Relaxed structures from a DFT study of B substituting for Si at the coincidence interface of tetragonal MoSi2(110) with β-Si3N4(0001)

They can include metastable forms and reference structures, such as a clean host or a free molecule. Learned potentials proposed many of the starting structures, and made any amorphous part.

A slab (BMo18N32Si59), relaxed in r2SCAN with the first 23 atoms held:
110
Lattice="6.7653 3.9183 0 -6.7868 3.9183 0 0 0 36.77" pbc="T T F"
N -0.237 2.461 15.292
N -4.623 2.764 15.269
Si 3.913 4.116 15.349
N -2.154 6.42 15.278
Si 1.504 2.248 15.356
Si 1.093 5.274 15.412
N 2.167 3.876 15.477
N 2.047 1.276 16.677
Si -4.085 3.576 16.692
N 4.467 5.071 16.654
Si -1.153 2.476 16.771
N -2.33 3.887 16.775
N 0.05 5.395 16.824
Si -1.728 5.633 16.766
Si 1.743 1.267 18.424
Si 4.189 4.919 18.395
Si -0.14 4.968 18.615
Si -2.494 3.752 18.793
Mo 1.912 6.416 18.927
Mo -0.333 2.449 19.139
Si 2.005 3.74 19.099
Si 6.443 3.812 19.066
Mo -2.563 6.351 19.054
N 2.169 3.866 6.499
N -0.301 2.463 6.699
N -4.592 2.794 6.7
N -2.16 6.348 6.704
Si 1.283 2.416 6.936
Si 3.869 3.821 6.936
Si 1.354 5.357 6.942
Si -1.312 2.446 8.046
Si -4.104 3.682 8.045
Si -1.638 5.479 8.049
N 1.977 1.416 8.138
N -2.352 3.869 8.073
N 4.381 4.925 8.138
N 0.143 5.255 8.146
N 2.169 3.867 9.544
Si 1.425 2.24 9.604
N -0.336 2.396 9.563
N -4.634 2.862 9.564
Si 3.951 4.034 9.604
Si 1.13 5.324 9.615
N -2.08 6.352 9.566
N 1.94 1.386 11.025
Si -1.308 2.441 11.002
Si -4.11 3.687 10.998
N -2.352 3.87 11.017
N 4.431 4.91 11.023
N 0.135 5.306 11.041
Si -1.632 5.486 11.004
N -0.31 2.424 12.444
N -4.625 2.833 12.44
N -2.109 6.363 12.444
Si 1.453 2.251 12.467
N 2.172 3.87 12.489
Si 3.936 4.058 12.466
Si 1.123 5.301 12.491
N 1.958 1.383 13.893
Si -1.289 2.448 13.892
Si -4.109 3.679 13.872
N -2.347 3.876 13.938
N 4.435 4.931 13.885
N 0.124 5.307 13.933
Si -1.637 5.502 13.889
Si -3.728 3.093 21.122
Si -1.467 1.788 21.25
Si 5.295 3.088 21.205
Si -3.719 5.694 21.205
Si 0.798 5.722 21.196
Mo 0.806 0.471 21.295
Si 0.804 3.094 21.254
Mo -1.463 4.4 21.28
Mo 3.046 4.416 21.302
Si -2.577 3.755 23.45
Si 1.933 1.135 23.493
Mo -0.327 2.437 23.537
Mo 4.19 2.445 23.53
Si 1.943 3.759 23.474
Si 6.454 3.751 23.462
Si -0.34 5.05 23.468
Si 4.176 5.052 23.51
Mo 1.923 6.364 23.522
Si 3.081 1.802 25.742
Si -3.73 3.087 25.727
Mo 0.814 0.485 25.776
Si -1.444 1.781 25.754
Si 0.801 3.106 25.75
Si 5.311 3.082 25.78
Mo -1.453 4.401 25.761
Mo 3.056 4.407 25.788
Si 0.809 5.721 25.762
Si 1.843 1.248 27.935
Si -2.489 3.664 27.895
Mo -0.334 2.455 28.016
Si -0.333 5.059 28.032
Mo -2.59 6.346 28.004
Si 1.949 3.773 28.087
Si 6.462 3.762 28.057
Si 4.172 5.007 28.09
Mo 1.95 6.376 28.053
B -3.695 4.435 29.303
Mo -5.879 4.428 30.182
Mo -1.57 4.427 30.165
Si -1.405 1.809 30.324
Si 0.674 3.146 30.331
Si 5.338 3.118 30.283
Mo 3.037 4.306 30.254
Si 0.742 5.721 30.301
Si -3.768 2.849 30.586

A slab (BMo18N32Si59), relaxed in r2SCAN with the first 23 atoms held:
110
Lattice="6.7653 3.9183 0 -6.7868 3.9183 0 0 0 36.77" pbc="T T F"
N -0.237 2.461 15.292
N -4.623 2.764 15.269
Si 3.913 4.116 15.349
N -2.154 6.42 15.278
Si 1.504 2.248 15.356
Si 1.093 5.274 15.412
N 2.167 3.876 15.477
N 2.047 1.276 16.677
Si -4.085 3.576 16.692
N 4.467 5.071 16.654
Si -1.153 2.476 16.771
N -2.33 3.887 16.775
N 0.05 5.395 16.824
Si -1.728 5.633 16.766
Si 1.743 1.267 18.424
Si 4.189 4.919 18.395
Si -0.14 4.968 18.615
Si -2.494 3.752 18.793
Mo 1.912 6.416 18.927
Mo -0.333 2.449 19.139
Si 2.005 3.74 19.099
Si 6.443 3.812 19.066
Mo -2.563 6.351 19.054
N 2.169 3.866 6.499
N -0.301 2.463 6.7
N -4.592 2.794 6.7
N -2.16 6.348 6.704
Si 1.283 2.416 6.936
Si 3.868 3.821 6.937
Si 1.354 5.357 6.943
Si -1.312 2.446 8.046
Si -4.104 3.681 8.045
Si -1.638 5.479 8.049
N 1.976 1.416 8.138
N -2.352 3.869 8.074
N 4.381 4.925 8.138
N 0.143 5.256 8.147
N 2.169 3.866 9.544
Si 1.424 2.24 9.605
N -0.336 2.396 9.564
N -4.633 2.862 9.564
Si 3.951 4.034 9.605
Si 1.13 5.324 9.615
N -2.081 6.352 9.566
N 1.94 1.386 11.025
Si -1.308 2.441 11.002
Si -4.111 3.687 10.998
N -2.352 3.87 11.018
N 4.431 4.909 11.023
N 0.135 5.306 11.041
Si -1.632 5.486 11.004
N -0.31 2.424 12.444
N -4.625 2.833 12.441
N -2.109 6.363 12.445
Si 1.453 2.251 12.467
N 2.172 3.87 12.489
Si 3.936 4.058 12.466
Si 1.123 5.301 12.491
N 1.958 1.383 13.893
Si -1.289 2.448 13.892
Si -4.109 3.679 13.872
N -2.347 3.876 13.938
N 4.435 4.931 13.885
N 0.124 5.307 13.933
Si -1.637 5.502 13.889
Si -3.726 3.094 21.122
Si 5.298 3.09 21.206
Si -3.717 5.695 21.212
Si 0.8 5.721 21.202
Mo 0.809 0.473 21.288
Si -1.464 1.788 21.26
Si 0.807 3.095 21.255
Mo -1.46 4.401 21.269
Mo 3.05 4.417 21.294
Si 1.934 1.137 23.498
Mo -0.323 2.441 23.526
Mo 4.19 2.445 23.515
Si -2.576 3.755 23.454
Si 1.941 3.757 23.479
Si 6.459 3.754 23.467
Si -0.34 5.047 23.479
Si 4.178 5.053 23.515
Mo 1.928 6.363 23.507
Si -1.444 1.794 25.745
Si -3.72 3.095 25.743
Mo -1.455 4.406 25.75
Si 0.807 5.708 25.745
Mo 0.816 0.482 25.754
Si 3.072 1.798 25.753
Si 0.828 3.11 25.815
Si 5.319 3.089 25.751
Mo 3.048 4.395 25.777
Si 1.921 1.193 28.011
Mo -0.347 2.429 27.967
Mo 4.182 2.451 27.991
Si -2.568 3.765 28.015
Si 6.473 3.754 28.017
Si -0.289 5.009 28.009
Si 4.154 5.035 28.006
Mo 1.927 6.345 27.989
B 2.131 3.864 28.077
Si 0.89 3.141 29.999
Mo 3.057 4.399 30.132
Mo 0.824 0.513 30.173
Si -1.405 1.818 30.238
Si -3.721 3.069 30.233
Si 5.299 3.094 30.235
Mo -1.425 4.395 30.173
Si -3.667 5.707 30.235
Si 0.821 5.758 30.234

A slab (BMo18N32Si59), relaxed in r2SCAN with the first 23 atoms held:
110
Lattice="6.7653 3.9183 0 -6.7868 3.9183 0 0 0 36.77" pbc="T T F"
N -0.237 2.461 15.292
N -4.623 2.764 15.269
Si 3.913 4.116 15.349
N -2.154 6.42 15.278
Si 1.504 2.248 15.356
Si 1.093 5.274 15.412
N 2.167 3.876 15.477
N 2.047 1.276 16.677
Si -4.085 3.576 16.692
N 4.467 5.071 16.654
Si -1.153 2.476 16.771
N -2.33 3.887 16.775
N 0.05 5.395 16.824
Si -1.728 5.633 16.766
Si 1.743 1.267 18.424
Si 4.189 4.919 18.395
Si -0.14 4.968 18.615
Si -2.494 3.752 18.793
Mo 1.912 6.416 18.927
Mo -0.333 2.449 19.139
Si 2.005 3.74 19.099
Si 6.443 3.812 19.066
Mo -2.563 6.351 19.054
N 2.17 3.866 6.499
N -0.301 2.463 6.699
N -4.592 2.795 6.7
N -2.16 6.348 6.704
Si 1.283 2.416 6.936
Si 3.869 3.821 6.936
Si 1.354 5.357 6.942
Si -1.312 2.446 8.046
Si -4.104 3.682 8.045
Si -1.638 5.479 8.049
N 1.977 1.416 8.138
N -2.352 3.869 8.073
N 4.381 4.925 8.138
N 0.143 5.255 8.146
N 2.169 3.866 9.544
Si 1.425 2.24 9.604
N -0.336 2.396 9.563
N -4.633 2.862 9.564
Si 3.951 4.034 9.605
Si 1.13 5.324 9.615
N -2.08 6.352 9.566
N 1.94 1.386 11.025
Si -1.308 2.441 11.002
Si -4.11 3.687 10.998
N -2.352 3.87 11.017
N 4.431 4.91 11.023
N 0.136 5.306 11.041
Si -1.631 5.486 11.004
N -0.31 2.424 12.444
N -4.625 2.833 12.441
N -2.109 6.363 12.444
Si 1.454 2.251 12.467
N 2.172 3.87 12.489
Si 3.937 4.058 12.466
Si 1.123 5.301 12.491
N 1.958 1.383 13.893
Si -1.289 2.448 13.892
Si -4.109 3.679 13.872
N -2.347 3.876 13.938
N 4.435 4.931 13.885
N 0.124 5.307 13.933
Si -1.637 5.502 13.889
Si -3.728 3.093 21.123
Si -1.467 1.787 21.249
Si 5.295 3.088 21.206
Si -3.719 5.693 21.203
Si 0.797 5.721 21.199
Mo 0.806 0.471 21.295
Si 0.803 3.095 21.253
Mo -1.462 4.399 21.282
Mo 3.046 4.415 21.3
Si 1.938 1.135 23.487
Mo -0.325 2.44 23.536
Mo 4.186 2.444 23.529
Si -2.576 3.757 23.456
Si 1.936 3.757 23.467
Si 6.46 3.751 23.463
Si -0.347 5.046 23.479
Si 4.178 5.055 23.505
Mo 1.925 6.362 23.524
Si -1.436 1.803 25.747
Si -3.718 3.105 25.738
Si 5.306 3.084 25.734
Si 0.803 5.699 25.741
Mo 0.815 0.482 25.765
Si 3.08 1.801 25.77
Si 0.794 3.085 25.784
Mo -1.46 4.407 25.783
Mo 3.062 4.402 25.778
Si 4.09 5.167 27.936
Si -0.24 7.582 27.898
Si 1.937 1.139 28.034
Mo -0.321 2.428 28.004
Mo 1.914 6.372 28.013
Mo 4.22 2.456 28.055
Si -2.568 3.772 28.084
Si 1.945 3.762 28.059
Si -0.345 5.006 28.087
B 5.34 4.437 29.304
Mo 0.7 0.508 30.165
Mo 3.156 4.428 30.182
Si 3.012 1.802 30.304
Si -3.843 3.145 30.328
Si 0.82 3.118 30.285
Mo -1.481 4.306 30.253
Si 0.843 5.727 30.321
Si -1.521 6.767 30.586

A slab (BMo18N32Si59), relaxed in r2SCAN with the first 23 atoms held:
110
Lattice="6.7653 3.9183 0 -6.7868 3.9183 0 0 0 36.77" pbc="T T F"
N -0.237 2.461 15.292
N -4.623 2.764 15.269
Si 3.913 4.116 15.349
N -2.154 6.42 15.278
Si 1.504 2.248 15.356
Si 1.093 5.274 15.412
N 2.167 3.876 15.477
N 2.047 1.276 16.677
Si -4.085 3.576 16.692
N 4.467 5.071 16.654
Si -1.153 2.476 16.771
N -2.33 3.887 16.775
N 0.05 5.395 16.824
Si -1.728 5.633 16.766
Si 1.743 1.267 18.424
Si 4.189 4.919 18.395
Si -0.14 4.968 18.615
Si -2.494 3.752 18.793
Mo 1.912 6.416 18.927
Mo -0.333 2.449 19.139
Si 2.005 3.74 19.099
Si 6.443 3.812 19.066
Mo -2.563 6.351 19.054
B -3.391 5.678 6.179
N 2.197 3.886 6.573
Si 3.971 4.179 6.634
N -0.146 2.36 6.692
N -4.565 2.76 6.744
N -2.295 6.281 6.68
Si 1.488 2.227 6.777
Si 1.373 5.316 6.971
Si -1.184 2.393 8.006
N -2.305 3.816 8.018
Si -4.085 3.631 8.104
N 4.501 4.879 8.125
Si -1.619 5.408 8.123
N 2.016 1.349 8.218
N 0.13 5.286 8.152
N 2.186 3.867 9.538
N -2.09 6.328 9.542
Si 1.458 2.232 9.602
N -0.296 2.408 9.563
N -4.6 2.819 9.598
Si 3.962 4.033 9.557
Si 1.145 5.301 9.636
N 1.956 1.383 11.041
Si -1.292 2.426 10.987
Si -4.102 3.684 11.019
N -2.341 3.861 10.997
N 4.453 4.889 10.997
N 0.136 5.306 11.044
Si -1.629 5.476 11.01
N -0.307 2.421 12.439
N -2.108 6.359 12.437
Si 1.457 2.248 12.471
N -4.619 2.829 12.451
N 2.175 3.871 12.484
Si 3.942 4.058 12.452
Si 1.127 5.298 12.498
N 1.961 1.383 13.896
Si -1.286 2.445 13.889
Si -4.108 3.68 13.88
N -2.345 3.876 13.93
N 4.438 4.928 13.877
N 0.124 5.307 13.932
Si -1.637 5.502 13.891
Si -3.726 3.095 21.124
Si 5.299 3.09 21.207
Si -3.716 5.696 21.213
Si 0.801 5.723 21.204
Mo 0.81 0.475 21.287
Si -1.464 1.789 21.258
Si 0.808 3.096 21.255
Mo -1.459 4.402 21.27
Mo 3.051 4.418 21.292
Si 1.938 1.137 23.496
Mo -0.323 2.441 23.523
Mo 4.194 2.446 23.516
Si -2.575 3.757 23.46
Si 1.944 3.76 23.477
Si 6.46 3.754 23.471
Si -0.341 5.051 23.481
Si 4.181 5.055 23.512
Mo 1.927 6.367 23.508
Mo -1.451 4.398 25.749
Si 0.805 5.711 25.749
Mo 0.82 0.489 25.758
Si -1.444 1.797 25.761
Si 3.078 1.795 25.75
Si -3.715 3.098 25.755
Si 0.806 3.096 25.769
Si 5.32 3.093 25.775
Mo 3.059 4.409 25.755
Si 1.951 1.142 28.046
Mo -0.339 2.458 27.998
Mo 4.228 2.461 27.953
Si 6.484 3.768 28.037
Si 4.179 5.041 28.044
Si -0.346 5.054 28.041
Mo 1.931 6.339 27.994
Si 1.954 3.718 28.06
Si -2.601 3.782 28.056
Mo 0.866 0.513 30.183
Si 5.366 3.119 30.215
Mo 3.038 4.33 30.196
Mo -1.531 4.417 30.197
Si -1.439 1.787 30.254
Si -3.72 2.972 30.284
Si 0.694 3.149 30.29
Si 0.802 5.718 30.251
